Relaxed structures: InAs0.875Sb0.125/AlSb on In0.875Al0.125As(001)

Each layer is strained to the substrate's lattice, and an alloy is one quasirandom cell.

A superlattice of the two layers (Al24As21In24Sb27), relaxed in r2SCAN:
96
Lattice="8.5334 0 0 0 8.5334 0 0 0 37.6447" pbc="T T T"
In 0.096 4.272 0.72
In 4.164 4.263 0.73
In 4.269 0 0.831
In 0.002 8.53 0.823
As 2.129 4.271 2.372
Sb 6.399 4.273 2.351
As 2.135 8.53 2.373
As 6.402 8.532 2.378
In 2.141 2.132 3.917
In 2.135 6.403 3.933
In 6.391 2.057 3.998
In 6.398 6.482 4.014
As 0.019 2.121 5.474
As 4.246 2.121 5.513
As 0.019 6.413 5.516
As 4.246 6.414 5.522
In 0.012 0.023 7.04
In 0.001 4.245 7.022
In 4.255 0.003 7.074
In 4.267 4.265 7.055
As 2.116 0.025 8.587
As 6.417 0.024 8.589
As 2.118 4.242 8.589
As 6.418 4.242 8.588
In 2.053 6.412 10.074
In 6.489 6.399 10.094
In 2.131 2.119 10.165
In 6.403 2.133 10.184
As 0.014 2.114 11.723
As 4.253 2.103 11.726
As 0.018 6.425 11.719
Sb 4.258 6.417 11.731
In 0.082 4.269 13.224
In 0.004 0.005 13.315
In 4.171 4.167 13.323
In 4.27 0.084 13.413
As 2.11 0.019 14.911
As 6.428 0.023 14.919
As 2.099 4.249 14.912
Sb 6.422 4.253 14.912
In 2.131 6.404 16.442
In 2.106 2.131 16.478
In 6.4 6.49 16.534
In 6.424 2.052 16.572
As 0.025 2.117 18.108
As 4.241 2.118 18.059
As 0.024 6.417 18.059
As 4.241 6.418 18.053
Al 4.241 0 19.385
Al 0.003 4.277 19.373
Al 4.263 4.269 19.355
Al 0.024 8.523 19.403
Sb 2.138 4.271 20.94
Sb 6.395 4.271 20.931
Sb 6.395 8.53 20.935
Sb 2.138 8.53 20.982
Al 2.134 2.143 22.521
Al 6.398 2.134 22.503
Al 2.137 6.391 22.528
Al 6.396 6.4 22.509
Sb 4.271 2.136 24.087
Sb 8.528 2.136 24.083
Sb 4.271 6.397 24.093
Sb 8.529 6.397 24.086
Al 4.268 0.001 25.659
Al 8.532 0.001 25.655
Al 4.269 4.265 25.662
Al 8.531 4.266 25.658
Sb 2.132 0 27.23
Sb 6.401 0 27.231
Sb 2.132 4.266 27.23
Sb 6.401 4.266 27.23
Al 2.133 2.134 28.804
Al 6.4 2.135 28.801
Al 2.133 6.399 28.803
Al 6.4 6.397 28.8
Sb 4.269 2.138 30.373
Sb 8.531 2.137 30.376
Sb 4.269 6.395 30.373
Sb 8.53 6.395 30.373
Al 4.276 0 31.935
Al 8.523 8.531 31.937
Al 0 4.267 31.955
Al 4.267 4.266 31.954
Sb 2.134 4.268 33.531
Sb 6.4 4.268 33.533
Sb 2.134 8.531 33.481
Sb 6.399 8.531 33.525
Al 2.134 2.107 35.073
Al 6.4 2.131 35.106
Al 2.143 6.425 35.079
Al 6.391 6.401 35.111
Sb 0.017 2.105 36.643
Sb 4.25 2.101 36.641
Sb 0.017 6.432 36.635
Sb 4.251 6.426 36.654
